Relaxed surfaces of Ta5W4 (I4/mmm)

Miller indices refer to the conventional cell with roughly a = 3.2 Å, c = 29.1 Å. A slab's termination, or an adsorbate's site, needn't be the most stable one. Unless it was free, the lattice is the bulk crystal's, which may come from another functional.

A (1 0 11) slab (30 Ta and 24 W atoms), relaxed in r2SCAN:
54
Lattice="3.2343 0 0 -1.6171 22.9928 0 0 0 26.8714" pbc="T T F"
Ta 0 14.634 7.59
W 1.617 16.755 7.742
Ta 0 19.018 7.978
W 1.617 21.228 8.223
Ta 1.617 0.463 8.435
W 0 2.694 8.642
Ta 1.617 4.923 8.824
W 0 7.212 9.028
Ta 1.617 9.398 9.113
Ta 0 11.813 9.376
W 1.617 14.184 9.627
Ta 0 16.486 9.967
W 1.617 18.755 10.2
Ta 0 20.995 10.458
W 0 0.247 10.67
Ta 1.617 2.488 10.88
W 0 4.75 11.05
Ta 1.617 7.01 11.208
Ta 0 9.358 11.426
W 1.617 11.615 11.577
Ta 0 13.902 11.89
W 1.617 16.198 12.189
Ta 0 18.491 12.471
W 1.617 20.761 12.733
Ta 1.617 0.029 12.979
W 0 2.288 13.174
Ta 1.617 4.534 13.31
Ta 0 6.894 13.561
W 1.617 9.14 13.698
Ta 0 11.399 13.892
W 1.617 13.66 14.138
Ta 0 15.929 14.401
W 1.617 18.222 14.682
Ta 0 20.519 14.981
W 1.617 22.806 15.294
Ta 1.617 2.069 15.445
Ta 0 4.418 15.663
W 1.617 6.678 15.821
Ta 0 8.939 15.992
W 1.617 11.181 16.201
Ta 0 13.426 16.413
W 1.617 15.666 16.672
Ta 0 17.935 16.904
W 1.617 20.237 17.244
Ta 0 22.608 17.495
Ta 0 2.03 17.759
W 1.617 4.216 17.844
Ta 0 6.505 18.047
W 1.617 8.734 18.23
Ta 0 10.965 18.436
W 1.617 13.192 18.649
Ta 0 15.403 18.893
W 1.617 17.665 19.13
Ta 0 19.787 19.282

A (219) slab (40 Ta and 32 W atoms), relaxed in r2SCAN:
72
Lattice="7.232 0 0 -2.1696 15.9563 0 0 0 24.195" pbc="T T F"
Ta 1.312 1.066 7.626
Ta 5.648 4.624 7.623
Ta 2.741 8.076 7.602
Ta 4.898 10.095 7.566
W -0.083 11.705 7.647
Ta 2.046 13.517 7.637
W 3.488 2.849 7.683
W 0.599 6.341 7.663
W 4.238 15.282 7.68
W 5.037 7.08 8.75
Ta -0.017 8.801 8.734
Ta 2.202 10.68 8.734
W 3.618 0.018 8.76
Ta 5.781 1.772 8.799
W 0.723 3.531 8.753
Ta 2.883 5.296 8.809
W 4.345 12.437 8.764
Ta -0.713 14.186 8.797
W 0.717 0.583 10.112
Ta 2.878 2.344 10.138
W 5.048 4.119 10.108
Ta -0.028 5.879 10.126
W 2.14 7.661 10.088
Ta 4.321 9.388 10.123
Ta -0.733 11.254 10.077
W 1.447 13 10.114
Ta 3.608 14.778 10.134
W 5.062 1.181 11.44
Ta -0.005 2.946 11.445
W 2.163 4.714 11.438
Ta 4.326 6.479 11.447
W -0.732 8.259 11.406
Ta 3.608 11.87 11.434
Ta 1.433 9.981 11.467
W -1.445 13.59 11.451
Ta 0.728 15.367 11.453
Ta 0.013 0.011 12.748
Ta 1.442 7.079 12.742
W 3.615 8.856 12.744
Ta 0.736 12.465 12.728
W 2.176 1.776 12.757
Ta 4.344 3.544 12.751
W 6.509 5.309 12.755
Ta -1.438 10.577 12.761
W 2.902 14.188 12.789
Ta 4.368 0.611 14.069
W 6.523 2.371 14.087
Ta 1.461 4.146 14.057
W 3.622 5.907 14.083
Ta 5.794 7.669 14.061
W 0.723 9.446 14.081
Ta 2.903 11.193 14.118
Ta 5.081 13.059 14.072
W 0.03 14.786 14.107
Ta 1.457 1.194 15.386
W 3.616 2.96 15.442
Ta 5.79 4.718 15.396
W 0.721 6.473 15.436
Ta 2.883 8.26 15.398
W 5.056 10.009 15.431
W 4.365 15.367 15.445
Ta -0.032 11.767 15.461
Ta 2.186 13.645 15.461
W 3.74 0.149 16.532
W 0.851 3.641 16.512
W 5.164 7.164 16.515
W 2.252 10.742 16.548
Ta 5.923 1.866 16.572
Ta 3.027 5.424 16.569
Ta 0.124 8.93 16.558
Ta 4.504 12.352 16.629
Ta -0.572 14.37 16.593

A (107) slab (50 Ta and 40 W atoms), relaxed in r2SCAN:
90
Lattice="3.2343 0 0 0 36.8987 0 0 0 27.6696" pbc="T T F"
Ta 0 36.686 7.672
W 1.617 34.576 7.854
W 0 16.03 7.972
Ta 1.617 13.902 8.107
Ta 0 32.314 8.126
W 0 11.646 8.396
W 1.617 30.09 8.399
Ta 1.617 9.474 8.642
Ta 0 27.911 8.653
Ta 0 7.051 8.871
Ta 1.617 25.471 8.875
W 1.617 4.905 9.178
W 0 23.326 9.207
Ta 0 2.647 9.406
Ta 1.617 21.03 9.424
W 1.617 0.276 9.702
W 0 18.81 9.663
Ta 1.617 16.5 10.001
Ta 0 34.876 10.08
W 0 14.213 10.318
W 1.617 32.611 10.337
Ta 1.617 11.932 10.618
Ta 0 30.365 10.626
W 0 9.679 10.853
W 1.617 28.103 10.864
Ta 1.617 7.43 11.165
Ta 0 25.862 11.159
Ta 0 5.084 11.389
Ta 1.617 23.521 11.389
W 1.617 2.855 11.644
W 0 21.28 11.66
Ta 1.617 19.044 11.939
Ta 0 0.577 11.977
W 0 16.788 12.261
W 1.617 35.195 12.298
Ta 1.617 14.515 12.563
Ta 0 32.913 12.602
W 0 12.23 12.851
W 1.617 30.632 12.883
Ta 1.617 9.938 13.144
Ta 0 28.362 13.154
W 0 7.672 13.42
W 1.617 26.11 13.427
Ta 0 23.893 13.734
Ta 1.617 5.447 13.751
Ta 0 3.08 13.918
Ta 1.617 21.533 13.936
W 1.617 0.855 14.249
W 0 19.316 14.243
Ta 1.617 17.064 14.516
Ta 0 35.488 14.525
W 0 14.794 14.787
W 1.617 33.196 14.818
Ta 1.617 12.513 15.068
Ta 0 30.911 15.107
W 0 10.231 15.372
W 1.617 28.638 15.408
Ta 1.617 7.95 15.693
Ta 0 26.382 15.73
W 0 5.673 16.025
W 1.617 24.146 16.01
Ta 1.617 3.444 16.281
Ta 0 21.905 16.28
Ta 0 1.097 16.505
Ta 1.617 19.564 16.511
W 0 17.323 16.806
W 1.617 35.747 16.816
Ta 1.617 15.061 17.044
Ta 0 33.494 17.052
W 0 12.815 17.333
W 1.617 31.213 17.351
Ta 1.617 10.55 17.589
Ta 0 28.926 17.669
W 0 8.251 17.967
W 1.617 26.616 18.006
Ta 0 24.396 18.245
Ta 1.617 5.88 18.263
W 0 3.622 18.492
W 1.617 22.1 18.463
Ta 1.617 1.476 18.799
Ta 0 19.955 18.795
Ta 1.617 17.515 19.017
Ta 0 35.952 19.028
W 0 15.336 19.271
W 1.617 33.78 19.273
Ta 1.617 13.112 19.544
Ta 0 31.524 19.563
W 1.617 29.396 19.698
W 0 10.85 19.816
Ta 1.617 8.74 19.997

A (327) slab (60 Ta and 48 W atoms), relaxed in r2SCAN:
108
Lattice="11.6613 0 0 4.0366 14.9029 0 0 0 25.3515" pbc="T T F"
Ta 11.597 6.289 7.666
W 9.379 4.776 7.761
Ta 7.161 3.056 7.863
W 4.935 1.394 7.981
Ta 6.746 14.641 8.051
Ta 13.924 11.28 8.226
W 4.491 12.971 8.177
Ta 9.451 7.906 8.317
W 11.694 9.531 8.338
Ta 7.154 6.106 8.387
W 4.949 4.478 8.495
Ta 2.717 2.812 8.582
W 0.484 1.138 8.673
Ta 13.933 14.37 8.77
Ta 9.476 11.009 8.95
W 11.714 12.677 8.862
W 7.245 9.339 9.049
Ta 4.994 7.734 9.106
Ta 2.716 5.882 9.161
W 12.103 4.247 9.265
Ta 9.851 2.566 9.392
W 7.609 0.877 9.471
Ta 9.425 14.116 9.599
W 7.178 12.448 9.658
W 2.732 9.114 9.836
Ta 4.955 10.786 9.785
Ta 12.125 7.479 10.011
Ta 9.857 5.712 10.115
W 7.596 4.073 10.221
Ta 5.364 2.39 10.333
W 3.13 0.729 10.414
Ta 4.933 13.967 10.523
W 14.356 12.294 10.597
Ta 12.125 10.631 10.708
W 9.88 8.953 10.776
Ta 7.621 7.322 10.901
Ta 5.364 5.534 10.965
W 3.119 3.899 11.063
Ta 0.88 2.217 11.161
W 10.303 0.539 11.253
W 9.871 12.102 11.438
Ta 12.106 13.782 11.356
Ta 7.635 10.447 11.546
W 5.399 8.752 11.618
Ta 3.164 7.132 11.728
Ta 12.575 5.331 11.832
W 10.321 3.69 11.943
Ta 8.072 2.02 12.047
W 5.832 0.344 12.137
Ta 7.636 13.576 12.232
W 5.397 11.905 12.319
Ta 3.166 10.235 12.421
W 12.582 8.553 12.515
Ta 10.319 6.933 12.642
Ta 8.07 5.136 12.71
W 5.807 3.516 12.836
Ta 3.562 1.833 12.931
W 1.331 0.163 13.032
Ta 14.79 13.395 13.119
W 12.557 11.725 13.215
Ta 10.317 10.049 13.304
W 8.068 8.379 13.408
Ta 5.814 6.737 13.519
Ta 3.563 4.937 13.623
W 1.329 3.316 13.734
Ta 10.754 1.621 13.806
W 12.555 14.869 13.914
Ta 10.32 13.189 13.996
W 8.086 11.529 14.099
Ta 5.848 9.851 14.19
W 3.608 8.169 14.288
Ta 13.025 6.534 14.387
Ta 10.768 4.746 14.45
Ta 6.263 1.437 14.643
W 8.509 3.115 14.575
Ta 5.831 13.004 14.828
W 8.069 14.677 14.755
W 3.598 11.339 14.937
Ta 13.025 9.678 15.018
W 10.793 7.995 15.131
Ta 8.532 6.356 15.236
Ta 6.264 4.589 15.341
W 3.995 2.954 15.515
Ta 1.772 1.282 15.567
W 15.248 14.523 15.694
Ta 13.001 12.855 15.753
W 10.78 11.192 15.88
Ta 8.538 9.502 15.959
W 6.286 7.821 16.087
Ta 1.734 4.334 16.245
Ta 4.011 6.187 16.191
W 11.144 2.73 16.303
Ta 8.913 1.059 16.402
W 10.712 14.295 16.49
Ta 8.492 12.602 16.581
W 6.243 10.931 16.679
Ta 4.011 9.256 16.77
W 13.44 7.591 16.857
W 6.695 2.537 17.014
Ta 8.938 4.162 17.034
Ta 11.235 5.962 16.964
Ta 4.465 0.788 17.125
W 6.273 14 17.175
Ta 4.019 12.33 17.3
W 13.454 10.675 17.371
Ta 11.228 9.012 17.489
W 9.01 7.292 17.59
Ta 6.792 5.779 17.685

A (327) slab (60 Ta and 48 W atoms), relaxed in r2SCAN with the first 42 atoms held:
108
Lattice="11.6613 0 0 4.0366 14.9029 0 0 0 25.3161" pbc="T T F"
W 8.073 11.538 10.655
Ta 5.831 9.867 10.754
W 3.588 8.19 10.851
Ta 10.764 4.757 11.029
Ta 13.007 6.556 10.958
W 8.522 3.122 11.135
Ta 6.279 1.446 11.233
W 8.073 14.677 11.331
Ta 5.831 13.013 11.432
W 3.588 11.349 11.532
Ta 13.007 9.678 11.63
W 10.764 8.001 11.728
Ta 8.522 6.367 11.834
Ta 6.279 4.568 11.906
W 4.037 2.933 12.012
Ta 1.794 1.257 12.11
W 15.249 14.488 12.208
Ta 13.007 12.824 12.308
W 10.764 11.16 12.409
Ta 8.522 9.489 12.507
W 6.279 7.812 12.605
Ta 4.037 6.178 12.711
Ta 1.794 4.379 12.783
W 11.213 2.744 12.889
Ta 8.97 1.068 12.987
W 10.764 14.299 13.085
Ta 8.522 12.635 13.185
W 6.279 10.971 13.286
Ta 4.037 9.3 13.384
W 13.455 7.623 13.482
Ta 11.213 5.989 13.588
Ta 8.97 4.19 13.659
W 6.728 2.555 13.766
Ta 4.485 0.879 13.863
W 6.279 14.11 13.962
Ta 4.037 12.446 14.062
W 13.455 10.782 14.162
Ta 11.213 9.111 14.261
W 8.97 7.434 14.359
Ta 4.485 4.001 14.536
Ta 6.728 5.8 14.465
W 2.243 2.366 14.643
Ta 5.367 5.561 7.692
Ta 7.535 7.388 7.679
W 3.089 4.003 7.837
Ta 0.904 2.284 7.92
W 10.319 0.623 8.046
Ta 12.141 13.872 8.111
W 9.878 12.215 8.233
W 5.414 8.761 8.297
Ta 7.652 10.475 8.278
Ta 12.554 5.351 8.434
Ta 3.145 7.141 8.378
W 10.358 3.71 8.549
Ta 8.107 2.045 8.646
W 5.878 0.36 8.739
Ta 7.654 13.593 8.84
W 5.436 11.91 8.923
Ta 3.181 10.244 9.034
W 12.63 8.572 9.115
Ta 8.067 5.116 9.233
Ta 10.369 6.969 9.202
W 5.82 3.469 9.343
W 1.338 0.108 9.543
Ta 3.583 1.794 9.463
W 12.56 11.686 9.741
Ta 14.812 13.336 9.666
Ta 10.357 10.042 9.847
W 8.09 8.369 9.97
Ta 5.826 6.723 10.106
Ta 3.578 4.945 10.186
W 1.334 3.31 10.28
Ta 10.764 1.624 10.391
W 12.559 14.866 10.475
Ta 10.321 13.203 10.588
Ta 11.657 0.69 14.705
W 13.452 13.926 14.822
Ta 11.208 12.261 14.901
W 8.974 10.598 15.018
Ta 6.736 8.943 15.097
W 4.494 7.252 15.21
Ta 2.241 5.616 15.318
Ta 11.629 3.829 15.463
Ta 7.162 0.55 15.62
W 9.406 2.223 15.556
Ta 6.726 12.11 15.826
W 8.979 13.77 15.756
Ta 13.902 8.744 16.029
W 4.496 10.451 15.958
W 11.642 7.056 16.133
Ta 9.372 5.452 16.227
Ta 7.131 3.606 16.279
W 4.874 1.997 16.371
Ta 2.667 0.302 16.451
Ta 13.863 11.846 16.648
W 4.432 13.529 16.556
W 11.615 10.181 16.747
Ta 9.407 8.51 16.824
W 7.157 6.856 16.917
Ta 2.632 3.38 17.034
Ta 4.91 5.216 17.044
W 12.107 1.675 17.069
Ta 9.834 0.034 17.181
W 11.645 13.261 17.242
Ta 9.399 11.587 17.382
W 7.183 9.932 17.45
W 2.767 6.6 17.599
Ta 4.934 8.267 17.575

A (103) slab (20 Ta and 16 W atoms), relaxed in r2SCAN with the first 12 atoms held:
36
Lattice="3.2343 0 0 -1.6171 15.355 0 0 0 26.1634" pbc="T T F"
Ta 1.617 15.343 11.542
Ta 1.617 5.183 11.567
W 0 10.255 11.552
Ta 0 3.018 12.551
Ta 1.617 8.214 12.576
W 0 13.302 12.566
W 1.617 1.013 13.587
W 0 6.167 13.599
Ta 1.617 11.268 13.593
Ta 1.617 4.162 14.636
W 0 9.233 14.62
Ta 1.617 14.321 14.61
Ta 1.617 13.203 7.641
W 1.617 3.081 7.681
W 0 8.24 7.652
Ta 1.617 6.308 8.385
Ta 0 1.069 8.478
W 0 11.282 8.471
Ta 0 4.067 9.457
Ta 1.617 9.237 9.522
W 0 14.302 9.455
W 1.617 2.033 10.503
W 0 7.184 10.492
Ta 1.617 12.289 10.549
Ta 0 2.004 15.622
Ta 1.617 7.196 15.622
W 0 12.291 15.661
Ta 1.617 10.24 16.647
W 0 5.168 16.714
W 0 15.343 16.706
Ta 1.617 3.116 17.7
W 0 8.21 17.712
Ta 1.617 13.199 17.72
Ta 0 0.94 18.513
Ta 1.617 6.268 18.532
W 0 11.197 18.505
